Relaxed structures: NiV on amorphous Al2O3

The learned potential PET-MAD made the oxide and the electrode by melting and quenching. DFT then relaxed the atoms toward forces of 0.1 eV/Å.

A periodic stack of oxide and electrode (Al58Ni49O87V49), relaxed in r2SCAN:
243
Lattice="10.5 0 0 0 10.5 0 0 0 27.6304" pbc="T T T"
O 8.798 1.903 0.238
Al 1.58 2.48 0.31
O 0.794 6.2 0.28
O 9.053 5.279 0.502
O 6.396 6.183 0.497
Al 8.252 9.622 0.46
Al 4.679 0.807 0.625
O 3.263 1.912 0.582
O 8.826 7.847 0.559
O 0.214 3.427 1.014
O 0.895 0.746 1.176
Al 5.088 5.214 1.194
Al 7.433 7.207 1.429
O 2.466 8.659 1.366
O 6.765 8.786 1.533
Al 10.462 5.079 1.635
O 3.458 5.726 1.552
O 8.431 0.024 2.025
Al 8.991 1.718 1.989
O 5.588 0.724 2.169
O 7.692 2.796 2.632
O 5.734 4.479 2.634
Al 6.756 9.934 2.841
Al 0.859 0.439 2.872
O 1.099 5.659 2.9
O 7.348 6.447 3.029
Al 2.183 8.813 2.996
Al 2.788 5.869 3.149
Al 7.615 4.56 3.157
O 9.378 4.867 3.242
O 10.286 1.753 3.341
Al 6.265 1.921 3.294
O 0.409 9.243 3.365
O 2.506 0.017 3.518
O 2.804 7.466 3.95
O 7.089 0.616 4.202
O 3.308 4.55 4.178
O 5.945 8.761 4.159
Al 5.132 4.359 4.336
O 5.096 2.573 4.42
Al 0.088 5.53 4.366
Al 6.499 7.088 4.43
O 7.05 4.249 4.831
Al 0.094 2.421 5.001
O 5.228 6.023 5.07
Al 0.057 8.814 5.056
O 0.339 7.06 5.233
Al 2.499 0.239 5.306
O 0.754 4.12 5.279
O 1.456 1.552 5.538
O 9.008 2.13 5.725
Al 2.424 7.572 5.744
Al 5.255 9.398 5.727
O 4.218 0.34 5.75
Al 7.829 0.67 5.814
Al 2.528 4.247 5.79
O 7.6 7.183 5.792
O 1.676 9.203 5.785
O 9.167 9.651 5.768
Al 4.893 1.992 6.145
Al 7.758 3.332 6.153
O 4.166 8.112 6.303
O 2.802 5.939 6.414
O 6.654 1.989 6.51
O 3.762 3.282 6.588
O 6.759 9.81 6.59
Al 8.072 8.651 6.74
Al 4.538 6.412 6.762
O 8.477 4.607 7.135
Al 7.637 6.137 7.294
O 5.94 5.975 7.722
O 8.425 7.542 8.03
Ni 3.956 2.369 8.555
Ni 10.311 1.871 8.946
V 9.084 3.925 8.895
Ni 3.014 8.507 9.118
Ni 0.858 10.082 9.151
V 3.656 0.13 9.466
Ni 8.732 0.084 9.519
V 5.999 0.819 9.488
Ni 3.293 6.286 9.58
V 5.58 5.926 9.699
Ni 5.989 3.422 9.791
Ni 2.605 3.982 9.769
Ni 1.04 7.613 9.93
V 8.235 7.82 9.913
Ni 1.998 1.677 10.075
V 8.028 2.263 10.15
Ni 5.259 8.405 10.166
Ni 7.956 4.944 10.54
V 0.295 3.69 10.607
V 4.129 2.43 10.873
Ni 9.951 9.123 10.958
V 0.033 1.01 11.06
V 1.996 9.566 11.084
V 7.168 9.64 11.139
Ni 1.685 5.639 11.206
V 9.797 6.319 11.225
Ni 4.178 4.837 11.419
V 6.799 6.897 11.558
V 3.674 7.381 11.624
Ni 4.489 10.316 11.585
V 6.34 1.435 11.827
Ni 8.858 3.19 12.093
V 6.365 3.986 12.086
Ni 2.253 3.426 12.209
Ni 1.13 7.67 12.312
Ni 8.689 0.661 12.468
V 8.694 8.157 12.667
V 2.363 1.077 12.757
Ni 0.194 4.649 12.833
Ni 5.635 8.608 12.923
Ni 8.227 5.386 13.043
V 0.332 9.869 13.203
V 0.328 2.206 13.407
V 4.489 3.087 13.43
V 5.291 5.955 13.353
V 2.533 5.468 13.498
V 3.201 9.489 13.507
Ni 5.314 0.484 13.855
V 7.226 2.154 13.95
V 10.17 6.622 14.034
V 7.572 9.852 14.137
Ni 3.781 7.471 14.222
Ni 7.282 7.288 14.395
V 9.249 3.684 14.585
Ni 1.415 8.054 14.622
Ni 9.193 0.967 14.885
V 6.54 4.41 14.873
V 2.311 2.778 14.954
V 0.993 0.03 15.173
Ni 3.391 0.673 15.226
Ni 0.746 4.741 15.171
Ni 9.601 8.721 15.192
V 5.46 8.966 15.38
Ni 4.144 4.455 15.508
Ni 5.22 2.275 15.556
V 8.658 5.858 15.767
Ni 5.483 6.517 15.838
Ni 6.845 0.596 15.98
Ni 2.801 6.357 15.963
Ni 0.233 2.452 16.197
V 7.962 2.958 16.432
V 2.813 8.835 16.375
V 0.519 6.763 16.578
V 7.825 8.271 16.767
V 9.039 0.044 17.137
V 4.501 0.245 17.227
V 1.61 0.705 17.197
Ni 1.989 4.476 17.158
V 3.445 2.598 17.269
V 10.037 4.474 17.45
V 7 5.685 17.396
V 5.794 3.449 17.536
Ni 0.321 8.862 17.543
V 4.692 7.924 17.591
Ni 4.337 5.448 17.693
Ni 6.484 9.748 17.911
Ni 7.411 1.508 18.34
V 2.209 6.611 18.355
Ni 9.132 6.728 18.351
V 9.65 2.106 18.496
Ni 1.293 2.716 18.553
V 2.554 9.236 18.561
Ni 8.098 3.948 18.707
Ni 6.724 7.543 18.833
Ni 5.106 1.68 18.929
Ni 0.409 0.24 19.128
V 8.787 9.254 19.092
Ni 2.87 1.042 19.17
Al 6.326 5.2 19.999
O 1.928 5.941 20.084
O 9.505 7.294 20.316
O 5.91 1.504 20.577
O 4.87 4.363 20.762
O 6.546 6.953 20.8
Al 3.355 5.248 20.982
Al 0.419 6.406 20.959
O 7.843 9.391 21.014
Al 9.031 3.677 21.096
O 7.291 4.09 21.128
Al 6.621 0.113 21.44
Al 8.16 7.668 21.417
Al 5.86 2.98 21.64
O 10.325 4.843 21.581
O 3.771 6.757 21.863
Al 5.244 7.7 21.908
O 5.199 9.529 22.041
O 1.014 7.181 22.403
O 2.66 4.502 22.474
O 7.075 1.314 22.677
O 4.262 1.886 22.734
O 9.263 3.113 22.874
O 8.68 7.198 23.045
Al 4.165 0.095 23.151
Al 0.267 4.171 23.23
O 5.851 3.691 23.323
Al 2.448 6.291 23.286
O 6.106 6.985 23.264
Al 3.052 3.045 23.537
O 2.536 10.387 23.569
Al 8.297 1.924 23.774
O 1.31 2.808 23.835
Al 5.679 5.34 23.855
Al 10.292 7.1 23.894
O 0.814 5.591 24.168
Al 5.523 2.076 24.295
O 2.786 7.757 24.335
O 4.034 5.624 24.425
O 0.125 8.835 24.391
O 9.579 0.917 24.537
Al 7.489 7.325 24.532
O 5.215 0.274 24.595
Al 1.84 9.209 24.568
O 7.668 9.11 24.847
O 7.14 2.095 25.094
Al 0.279 2.152 25.117
O 3.997 2.808 25.074
Al 9.28 9.741 25.137
O 6.836 5.68 25.172
Al 4.106 7.127 25.317
O 9.231 6.924 25.51
O 5.541 8.02 25.612
O 9.887 3.495 25.71
Al 6.001 9.697 25.818
O 1.924 9.421 26.385
O 1.145 1.516 26.465
Al 6.558 5.054 26.744
Al 7.207 1.878 26.881
Al 3.997 3.041 26.85
O 3.317 7.036 26.887
O 9.69 9.85 26.889
O 7.124 0.005 26.994
O 7.457 3.676 27.092
O 5.465 1.973 27.212
O 2.403 3.973 27.17
O 4.904 4.536 27.215
Al 9.713 6.68 27.172
Al 0.781 10.467 27.237
Al 9.226 3.598 27.318
O 4.533 9.826 27.327
Al 3.179 8.732 27.462
Al 2.447 5.68 27.616

A periodic stack of oxide and electrode (Al58Ni49O87V49), relaxed in r2SCAN:
243
Lattice="10.5 0 0 0 10.5 0 0 0 27.1205" pbc="T T T"
O 2.54 1.619 0.12
O 7.324 2.476 0.161
O 7.037 7.503 0.492
Al 8.478 1.188 0.626
O 2.414 9.639 0.626
Al 2.349 7.844 0.709
Al 0.534 9.845 0.792
O 4.309 7.888 0.996
O 0.522 3.088 1.115
O 5.302 3.557 1.107
Al 7.147 4.112 1.109
Al 1.633 4.562 1.255
O 2.449 6.27 1.538
O 0.632 8.154 1.513
Al 2.626 0.666 1.56
O 0.103 5.27 2.004
O 1.015 0.431 2.199
O 8.823 0.686 2.209
Al 7.368 7.141 2.248
O 6.795 5.488 2.307
O 8.219 3.588 2.403
Al 9.953 3.656 2.381
Al 4.299 3.219 2.549
Al 0.13 6.911 2.646
O 3.826 1.427 2.712
O 2.773 4.119 2.692
Al 4.626 8.021 2.719
O 8.923 7.222 3.092
O 6.329 8.336 3.055
Al 2.773 5.826 3.206
Al 10.173 0.835 3.291
O 3.8 9.296 3.629
O 4.267 6.571 3.742
O 10.297 2.601 3.775
Al 7.399 4.507 3.86
O 1.371 6.6 3.921
O 5.153 3.579 4.036
Al 4.351 0.441 4.094
O 6.104 0.333 4.487
O 9.161 5.014 4.582
O 10.212 10.23 4.564
Al 6.563 9.102 4.69
O 6.948 6.041 4.837
Al 8.649 6.77 4.93
O 7.704 3.044 4.966
Al 9.478 3.367 5.165
Al 5.3 6.449 5.289
O 8.024 8.524 5.354
Al 3.578 8.885 5.505
Al 6.836 1.649 5.569
O 5.262 8.224 5.606
O 3.68 0.151 5.735
Al 4.483 3.582 5.705
Al 1.221 6.68 5.733
O 10.12 7.431 5.764
Al 9.65 9.191 5.769
O 2.444 7.833 6.12
O 2.982 2.732 6.217
O 1.307 5.036 6.227
O 4.686 5.195 6.312
O 5.386 2.207 6.397
O 10.361 2.615 6.519
O 7.942 0.863 6.596
Al 1.464 3.457 6.834
Al 3.914 1.304 7.142
O 10.045 10.052 7.257
Al 9.451 1.3 7.446
Ni 7.939 5.42 8.145
Ni 5.427 5.283 8.243
Ni 7.242 0.652 8.609
O 1.783 3.257 8.578
Ni 5.582 2.88 8.745
V 6.862 7.437 8.908
Ni 8.086 3.004 9.031
V 9.616 9.607 9.012
Ni 2.647 9.844 9.1
Ni 4.805 0.623 9.456
V 2.795 1.938 9.581
V 8.902 7.106 9.694
V 2.318 4.673 9.812
Ni 9.466 4.817 9.923
Ni 0.426 2.821 10.031
Ni 5.086 8.789 10.041
V 9.178 1.147 10.144
V 4.705 6.387 10.095
Ni 0.698 8.626 10.137
V 6.972 4.892 10.17
Ni 2.788 7.55 10.335
V 7.517 9.618 10.442
V 6.537 1.852 10.554
V 4.509 3.86 10.64
V 1.084 0.519 10.684
V 0.66 6.41 10.835
V 3.279 10.067 11.25
Ni 8.671 3.128 11.404
V 6.844 7.373 11.423
Ni 4.5 1.68 11.826
V 2.382 2.711 11.923
V 0.39 4.306 11.877
Ni 9.545 7.668 11.942
V 9.959 9.997 11.908
V 2.857 5.441 12.004
Ni 5.778 10.136 11.969
Ni 7.919 0.937 12.287
Ni 6.489 3.52 12.288
V 8.32 5.44 12.272
V 4.29 7.937 12.325
Ni 1.677 8.504 12.368
V 5.449 5.717 12.504
V 10.404 2.002 12.666
Ni 7.926 9.132 12.932
Ni 0.753 6.27 13.318
V 1.522 0.44 13.475
V 4.487 3.818 13.476
Ni 5.952 1.597 13.743
V 3.85 10.246 13.69
V 8.162 2.787 13.918
V 6.678 7.422 14.024
Ni 10.302 8.821 14.022
V 1.753 3.845 14.149
V 9.075 6.775 14.205
Ni 3.541 1.984 14.284
Ni 9.897 4.362 14.328
Ni 3.232 5.966 14.25
Ni 6.174 9.799 14.331
V 9.047 0.408 14.373
V 7.16 4.776 14.643
V 1.885 8.017 14.619
Ni 4.364 8.118 14.752
Ni 0.193 2.056 15.127
Ni 8.212 8.953 15.469
V 5.313 5.743 15.65
Ni 1.232 5.891 15.726
V 5.682 3.107 15.848
Ni 2.672 9.799 15.764
Ni 4.706 0.534 15.945
V 7.052 0.978 15.876
V 3.287 4.064 16.143
V 0.34 10.097 16.113
V 2.279 1.64 16.153
V 8.743 2.798 16.285
Ni 7.529 6.718 16.31
Ni 9.993 7.664 16.278
V 9.291 5.299 16.442
V 5.994 8.562 16.383
V 3.584 6.804 16.625
V 0.69 3.804 16.89
Ni 1.694 8.05 17.146
Ni 8.758 0.138 17.194
V 7.026 4.377 17.537
Ni 4.067 9.123 17.504
Ni 0.126 1.601 17.597
V 4.923 2.127 17.743
Ni 6.318 10.293 17.78
Ni 2.247 5.344 17.951
Ni 2.005 10.489 17.996
Ni 0.089 6.282 18.097
Ni 7.592 2.104 18.206
Ni 2.347 2.789 18.242
V 5.752 6.84 18.199
V 8.183 8.401 18.16
Ni 10.375 9.145 18.211
V 4.679 4.771 18.315
Ni 9.461 3.996 18.556
Ni 8.225 6.15 18.564
Ni 3.399 7.245 18.84
Al 4.079 10.36 19.443
O 4.785 1.629 19.879
O 7.85 8.787 19.984
O 2.444 10.272 20.015
O 7.744 1.146 20.076
O 2.281 2.709 20.227
O 4.824 4.383 20.319
Al 9.088 2.398 20.525
O 10.065 3.888 20.482
Al 8.911 10.166 20.467
O 10.21 1.034 20.552
Al 7.732 7.08 20.728
Al 6.163 0.901 20.796
Al 3.915 2.921 20.772
O 5.225 9.892 20.765
Al 1.012 10.428 20.919
O 5.798 7.109 20.96
Al 1.19 3.747 21.12
O 10.355 9.085 21.155
Al 5.74 5.39 21.41
O 7.47 5.241 21.504
O 2.257 4.991 21.7
Al 4.993 8.475 21.73
O 8.389 10.253 22.221
O 6.294 1.644 22.327
O 8.615 2.664 22.272
O 8.3 7.54 22.405
O 4.058 2.983 22.587
O 1.427 0.121 22.667
Al 8.473 4.387 22.653
O 3.501 8.598 22.729
O 0.934 2.937 22.781
Al 9.516 8.84 22.758
Al 3.409 4.628 22.915
O 5.037 5.401 23.093
Al 7.987 1.204 23.184
O 5.875 8.808 23.228
O 9.868 5.04 23.542
Al 1.996 9.151 23.465
Al 0.704 1.415 23.627
Al 5.289 2.069 23.721
Al 7.312 8.023 23.802
O 0.531 8.221 23.756
Al 0.818 4.193 24.014
O 4.295 0.704 24.231
O 9.599 0.922 24.206
O 7.57 4.427 24.236
Al 4.443 9.396 24.195
O 2.404 4.96 24.332
O 8.607 8.97 24.498
O 6.843 1.159 24.605
Al 5.922 5.129 24.697
O 1.684 1.647 25.05
O 6.866 6.802 25.029
O 2.789 9.526 25.009
O 5.287 3.404 25.133
Al 9.064 4.694 25.276
O 10.473 3.614 25.52
Al 0.383 7.666 25.465
Al 9.305 10.285 25.591
Al 3.132 0.747 25.712
O 5.436 9.037 25.714
O 9.607 6.468 25.783
Al 6.306 0.1 25.914
Al 2.917 5.577 25.92
O 4.661 6.064 25.92
O 1.94 7.086 26.191
O 10.476 9.135 26.332
Al 7.996 6.69 26.408
Al 0.958 2.413 26.617
O 4.962 0.989 26.676
Al 5.595 2.612 26.731
Al 5.382 7.563 26.717
O 7.85 10.366 26.709
O 2.325 4.254 26.833
O 7.889 4.971 26.805
O 10.127 0.984 26.92

A periodic stack of oxide and electrode (Al58Ni49O87V49), relaxed in r2SCAN:
243
Lattice="10.5 0 0 0 10.5 0 0 0 27.3829" pbc="T T T"
O 0.479 0.466 0.111
O 8.467 8.363 0.077
O 8.13 1.797 0.226
O 5.807 7.479 0.306
O 5.883 0.273 0.351
Al 6.649 9.031 0.362
Al 6.68 6.024 0.655
Al 9.535 7.124 0.794
Al 9.649 1.299 0.885
Al 3.701 6.089 1.083
Al 1.885 1.277 1.27
O 5.279 5.158 1.438
Al 1.965 8.596 1.407
Al 7.027 0.945 1.721
O 8.164 6.313 1.657
O 0.58 7.443 1.664
O 0.379 2.157 1.859
O 2.434 5.116 1.939
O 3.374 7.615 2.03
O 6.939 9.596 2.083
O 2.18 10.206 2.074
O 6.161 2.4 2.177
O 8.799 0.858 2.406
O 2.707 2.048 2.766
Al 5.752 3.951 2.774
Al 1.204 6.129 2.953
Al 2.706 3.776 3.127
Al 10.124 1.487 3.375
O 10.055 5.556 3.384
Al 8.333 6.024 3.399
O 7.105 4.693 3.703
Al 2.485 0.461 3.75
O 4.3 4.214 3.82
Al 6.911 9.065 3.753
Al 3.675 7.884 3.855
O 8.162 7.722 3.999
O 1.781 7.399 4.084
O 5.53 7.955 4.104
O 0.645 0.259 4.184
O 1.639 4.61 4.228
O 9.852 2.811 4.445
O 3.48 9.574 4.354
O 7.009 0.044 4.711
Al 10.469 4.472 4.791
O 2.84 1.187 5.339
Al 4.158 5.001 5.44
O 3.792 6.74 5.358
Al 7.238 4.457 5.523
O 8.688 5.603 5.492
O 5.435 2.475 5.654
Al 8.655 7.432 5.69
Al 6.774 1.367 5.832
Al 5.488 7.366 5.832
Al 1.424 7.549 5.828
O 10.188 8.304 5.844
Al 0.364 10.003 5.799
O 5.824 5.455 6.005
O 7.883 2.862 6.101
Al 9.629 2.475 6.23
Al 3.513 10.042 6.152
Al 3.847 2.247 6.281
O 1.908 9.213 6.424
O 0.211 3.845 6.494
O 3.211 3.928 6.539
O 7.158 7.946 6.463
O 9.989 0.798 6.562
O 4.843 8.876 6.766
O 1.339 6.165 6.863
O 6.888 0.469 7.39
O 3.955 0.849 7.416
Al 1.619 4.468 7.442
Al 6.461 9.218 7.586
Ni 9.746 1.187 8.464
Ni 4.958 5.637 8.635
Ni 0.782 6.572 8.724
Ni 2.362 8.591 8.911
Ni 7.181 6.303 9.021
V 7.467 0.729 9.189
V 3.493 1.179 9.167
Ni 1.085 2.704 9.393
V 4.714 8.132 9.472
Ni 1.156 0.178 9.618
V 9.072 3.237 9.583
V 3.568 3.723 9.617
V 9.486 9.452 9.59
Ni 3.001 6.259 9.872
Ni 9.371 7.042 9.954
V 7.251 8.496 10.041
Ni 6.111 3.939 10.069
Ni 5.562 10.399 10.328
V 1.133 4.798 10.39
V 1.14 7.89 10.648
V 3.175 10.063 10.627
V 8.296 5.086 10.666
V 5.511 6.291 10.744
V 9.88 1.195 10.861
V 4.904 2.037 11.236
V 2.136 1.979 11.389
Ni 7.511 2.422 11.4
Ni 7.67 -0.001 11.462
V 3.762 4.256 11.729
V 3.475 8.066 11.813
V 9.409 8.845 11.826
V 9.775 3.43 12.008
Ni 10.31 6.097 11.95
Ni 0.981 10.246 12.014
Ni 7.702 6.962 12.055
V 6.025 8.691 12.107
Ni 2.289 6.052 12.238
V 6.48 4.45 12.474
Ni 4.311 0.12 12.569
Ni 1.46 3.832 12.857
Ni 1.08 8.012 13
V 9.138 1.059 13.103
V 5.118 6.465 13.234
V 6.467 0.816 13.445
Ni 8.54 5.174 13.386
Ni 3.161 2.229 13.563
Ni 5.357 2.937 13.724
Ni 7.901 9.452 13.711
Ni 9.399 7.428 13.847
V 0.876 1.544 14.006
Ni 7.767 2.932 13.958
V 2.413 9.949 13.955
V 3.629 4.786 14.07
Ni 4.865 8.819 14.135
Ni 10.352 9.703 14.135
V 0.771 5.762 14.17
Ni 2.985 7.318 14.276
Ni 7.017 7.287 14.452
V 9.944 3.428 14.626
Ni 4.467 0.628 14.867
Ni 1.891 3.635 15.233
V 8.758 0.836 15.471
V 6.351 4.663 15.525
V 0.863 7.789 15.535
V 8.794 5.838 15.555
Ni 6.395 1.898 15.677
V 8.926 8.711 15.805
V 6.318 9.584 15.797
V 4.968 6.815 15.859
V 4.313 3.146 16.07
V 2.559 1.403 16.186
V 3.326 8.992 16.216
V 2.658 5.871 16.259
V 0.961 10.245 16.319
Ni 0.263 2.278 16.463
Ni 8.376 3.045 16.508
V 0.441 5.08 16.798
Ni 7.211 7.233 16.864
Ni 4.674 0.472 17.178
Ni 9.567 7.183 17.491
Ni 2.169 3.651 17.65
V 6.897 1.056 17.73
Ni 4.387 4.892 17.694
Ni 8.263 5.135 17.733
Ni 7.978 9.527 17.728
V 1.449 7.519 17.776
Ni 5.638 8.851 17.843
V 6.502 3.438 18.024
Ni 3.926 7.305 18.044
V 9.391 1.214 18.117
Ni 10.368 9.395 18.064
Ni 4.204 2.419 18.274
Ni 9.948 3.516 18.35
V 2.854 9.937 18.34
Ni 1.453 1.416 18.355
V 6.142 6.087 18.485
V 2.457 5.732 18.974
Ni 0.109 5.724 19.076
O 10.109 9.018 20.145
Al 8.343 9.88 20.07
O 9.454 0.878 20.175
Al 7.949 2.068 20.276
O 6.625 6.115 20.343
O 2.367 9.689 20.256
Al 0.653 10.432 20.623
O 1.267 1.762 20.718
O 6.686 3.45 20.679
O 9.493 6.001 20.722
O 2.927 6.31 20.72
Al 3.231 8.17 20.73
Al 7.978 4.887 20.842
O 5.051 8.764 20.848
O 7.125 0.514 20.923
O 4.609 1.33 20.907
O 9.082 3.363 20.934
Al 9.557 7.712 21.127
Al 2.938 1.825 21.201
Al 6.359 7.608 21.219
O 7.914 8.44 21.214
O 3.537 3.536 21.342
Al 5.543 10.413 21.42
Al 5.236 2.949 21.494
Al 0.184 2.976 21.522
Al 2.696 5 21.934
O 0.942 4.567 21.98
O 0.633 10.063 22.388
O 2.897 8.142 22.522
O 8.179 5.395 22.634
O 0.004 7.403 22.603
Al 10.07 5.649 22.662
O 2.795 1.262 22.877
O 5.866 7.186 22.89
O 0.1 2.318 23.16
O 5.452 2.562 23.209
O 5.288 10.301 23.169
O 3.528 5.498 23.348
Al 4.083 7.123 23.424
Al 1.272 8.51 23.386
Al 1.193 0.793 23.577
Al 4.28 1.271 23.843
Al 7.022 6.12 23.769
O 10.301 5.116 24.383
O 6.068 5.025 24.622
O 1.786 9.825 24.556
Al 5.235 3.578 24.689
Al 0.028 3.21 24.751
O 1.627 7.203 24.808
Al 5.381 9.493 24.777
O 3.675 2.789 24.894
O 4.287 8.081 24.932
O 8.157 6.811 24.969
O 1.031 1.627 25.243
O 9.881 9.304 25.317
O 4.494 0.391 25.406
O 8.937 3.44 25.541
Al 8.91 5.315 25.745
Al 8.438 8.468 25.675
O 6.836 9.217 25.681
Al 1.164 5.773 25.802
O 1.339 4.002 25.915
Al 2.853 7.816 25.935
Al 2.344 2.587 25.96
Al 0.814 9.974 26.052
O 5.906 2.696 26.165
Al 7.564 3.123 26.635
Al 4.862 1.351 26.841
O 10.15 6.11 26.804
O 2.86 6.298 26.876
O 7.553 4.887 26.971
O 2.031 8.92 27.033
O 3.104 1.814 27.376

A periodic stack of oxide and electrode (Al58Ni49O87V49), relaxed in r2SCAN:
243
Lattice="10.5 0 0 0 10.5 0 0 0 27.3493" pbc="T T T"
O 8.974 5.039 0.013
O 8.228 2.177 0.492
Al 4.898 4.737 0.48
Al 7.714 6.152 0.533
O 5.38 2.94 0.641
O 5.926 6.096 0.766
O 4.664 0.265 1.027
O 3.217 5.127 1.022
O 3.793 8.029 0.983
Al 2.195 7.129 1.225
Al 3.017 9.744 1.248
Al 0.904 1.735 1.293
O 0.723 5.899 1.411
O 6.825 8.498 1.423
Al 8.561 0.589 1.575
Al 6.939 2.701 1.564
O 1.787 3.213 1.624
O 1.54 8.759 1.802
O 8.587 6.643 1.944
Al 5.286 7.587 1.903
O 2.254 0.761 1.971
O 10.001 1.497 2.338
O 9.211 9.531 2.28
O 6.985 1.057 2.393
O 6.96 4.134 2.477
Al 2.159 4.829 2.566
Al 8.129 8.197 2.633
Al 5.42 0.254 2.662
Al 9.973 5.862 2.87
Al 0.285 8.997 3.009
O 5.024 9.082 3.042
Al 2.864 2.109 3.097
O 2.688 6.594 3.07
O 3.436 3.809 3.417
O 5.768 6.694 3.424
O 4.407 1.327 3.636
O 10.195 7.468 3.644
O 0.687 4.776 3.713
Al 6.798 5.243 3.811
Al 10.44 1.222 4.005
O 1.539 1.927 4.304
O 8.491 5.616 4.291
O 7.653 8.211 4.349
O 0.387 10.055 4.39
Al 5.854 8.476 4.524
Al 3.133 7.007 4.751
O 8.928 1.029 4.915
Al 4.096 4.12 5.041
Al 9.081 7.114 5.069
O 6.017 10.264 5.102
O 5.868 4.473 5.199
Al 4.733 1.159 5.449
Al 1.101 4.84 5.456
O 2.884 5.376 5.49
O 4.484 7.971 5.525
Al 7.391 0.703 5.73
O 2.102 8.032 5.795
O 3.682 2.631 5.868
O 3.281 0.224 6.046
Al 9.854 10.201 5.99
Al 2.066 1.733 6.059
O 6.282 2.005 6.093
O 0.052 6.108 6.062
O 9.673 8.434 6.089
O 1.052 3.372 6.418
O 0.421 0.996 6.707
Al 6.723 3.642 6.724
Al 0.643 7.634 6.661
Al 3.414 9.036 6.652
O 8.577 3.383 7.006
O 8.287 10.363 7.001
Al 10.196 2.615 7.369
O 0.812 8.758 7.981
Ni 8.346 6.938 8.505
V 7.927 9.293 8.485
Ni 2.367 3.112 8.577
V 8.53 4.419 8.729
Ni 6.113 7.889 8.837
V 4.165 4.887 8.917
V 6.382 5.356 8.9
Ni 4.859 2.497 8.994
Ni 2.333 9.255 8.979
Ni 4.702 10.014 9.037
Ni 0.794 1.186 9.164
Ni 6.752 0.71 9.342
Ni 1.974 5.461 9.49
V 10.335 8.33 9.45
Ni 0.197 3.536 9.563
V 3.743 7.608 9.719
V 2.97 0.948 9.817
Ni 9.099 1.654 9.838
V 7.132 2.916 9.951
Ni 9.903 5.979 10.14
Ni 8.862 9.88 10.51
V 7.729 7.41 10.654
V 2.859 3.189 10.782
Ni 5.405 6.556 10.817
V 6.281 9.483 10.828
Ni 5.203 4.067 10.903
V 1.674 7.407 10.925
Ni 1.076 10.065 10.973
V 5.075 1.428 11.15
V 7.489 5.204 11.336
V 3.573 9.476 11.331
V 0.612 1.94 11.549
V 9.096 3.485 11.52
Ni 0.881 4.725 11.479
V 3.26 5.23 11.68
Ni 7.776 1.044 11.854
V 10.086 8.199 11.922
V 6.686 3.065 12.605
Ni 9.339 6.106 12.573
V 3.586 7.232 12.645
Ni 5.769 8.155 12.684
Ni 7.964 9.121 12.682
V 2.764 0.89 12.78
Ni 5.61 5.471 12.938
V 10.178 0.042 13.005
V 5.754 0.24 13.064
Ni 2.132 3.389 13.085
Ni 1.654 9.004 13.074
Ni 1.208 6.326 13.265
V 4.547 2.966 13.372
V 10.418 4.199 13.502
Ni 8.876 2.193 13.658
Ni 7.987 4.593 13.887
Ni 3.958 9.275 13.904
V 7.467 7.019 14.069
Ni 3.475 5.196 14.193
V 9.954 8.048 14.218
V 0.553 1.885 14.451
V 8.237 10.353 14.559
Ni 4.877 7.117 14.795
V 6.777 2.203 14.885
V 2.267 7.537 14.913
Ni 4.639 0.842 14.997
Ni 2.831 2.313 15.09
V 6.217 9.22 15.111
Ni 2.23 10.454 15.109
V 5.85 4.811 15.153
V 1.593 4.377 15.323
Ni 10.105 5.922 15.313
V 0.01 9.972 15.694
V 9.386 3.614 15.764
Ni 7.841 5.574 16.189
V 8.675 7.874 16.177
Ni 8.881 1.428 16.252
V 4.749 3.075 16.362
V 3.782 8.906 16.384
V 3.634 5.934 16.562
V 6.219 0.854 16.792
V 0.983 1.827 16.841
V 1.138 7.189 16.837
V 6.206 7.269 16.784
Ni 3.458 0.991 17.087
Ni 7.234 3.281 17.081
Ni 8.094 9.835 17.18
Ni 2.76 3.482 17.417
Ni 0.734 4.726 17.36
Ni 1.676 9.88 17.453
Ni 5.611 5.098 17.609
Ni 5.798 9.346 17.844
V 9.315 5.585 17.941
Ni 10.118 8.569 17.917
Ni 9.575 3.062 18
V 10.045 0.35 18.344
Ni 4.244 7.517 18.268
Ni 2.587 5.746 18.435
V 7.903 1.517 18.6
V 3.609 9.927 18.752
Ni 1.935 8.041 18.903
O 9.315 5.971 19.791
Al 9.849 7.69 20.125
O 0.177 0.456 20.16
O 3.043 0.16 20.455
O 7.807 1.649 20.546
O 1.104 8.054 20.842
Al 1.399 9.857 20.779
Al 9.568 1.564 20.936
Al 9.266 4.727 21.03
O 10.232 3.209 21.132
O 7.525 4.27 21.218
O 5.042 2.66 21.262
Al 3.662 1.517 21.38
O 8.846 8.253 21.394
Al 6.783 2.716 21.547
O 0.855 5.542 21.616
O 2.667 2.942 21.742
O 6.21 7.072 21.714
Al 1.199 3.839 21.937
Al 2.044 6.875 21.968
O 3.432 5.572 22.153
O 3.496 8.045 22.19
Al 4.189 3.951 22.305
Al 7.432 8.275 22.366
O 9.526 0.861 22.546
Al 7.23 5.685 22.475
O 9.028 5.45 22.649
O 1.497 10.132 22.579
Al 4.718 6.747 22.662
O 4.105 0.591 22.88
O 5.721 4.828 22.928
Al 3.153 9.569 23.007
O 6.958 9.781 23.02
O 6.778 1.935 23.242
Al 7.978 0.583 23.425
Al 0.036 5.769 23.543
O 0.81 4.105 23.629
O 1.268 7.099 23.68
Al 0.182 0.247 23.839
O 7.502 7.109 23.756
Al 5.123 1.594 23.963
O 4.368 3.186 23.981
O 4.934 6.555 24.496
O 3.281 8.905 24.635
O 1.121 1.595 24.658
Al 5.15 4.717 24.759
O 8.992 0.447 24.854
Al 0.479 3.195 25.058
O 9.889 5.707 25.203
Al 6.543 7.082 25.212
Al 1.658 8.088 25.162
O 0.817 9.653 25.156
O 9.242 2.99 25.442
O 6.834 5 25.475
O 4.978 0.82 25.592
Al 8.552 4.606 25.697
Al 4.333 9.583 25.868
O 5.848 8.725 26.002
Al 1.6 0.594 26.089
O 4.17 4.433 26.248
Al 8.991 1.344 26.401
O 1.105 4.183 26.417
O 7.787 7.338 26.55
O 1.465 7.106 26.667
O 2.828 2.074 26.814
O 2.842 10.008 26.819
Al 0.224 5.718 26.903
O 0.236 1.167 27.121
Al 7.249 8.933 27.098
Al 4.482 1.578 27.181
Al 2.608 3.817 27.192
O 8.231 10.339 27.286
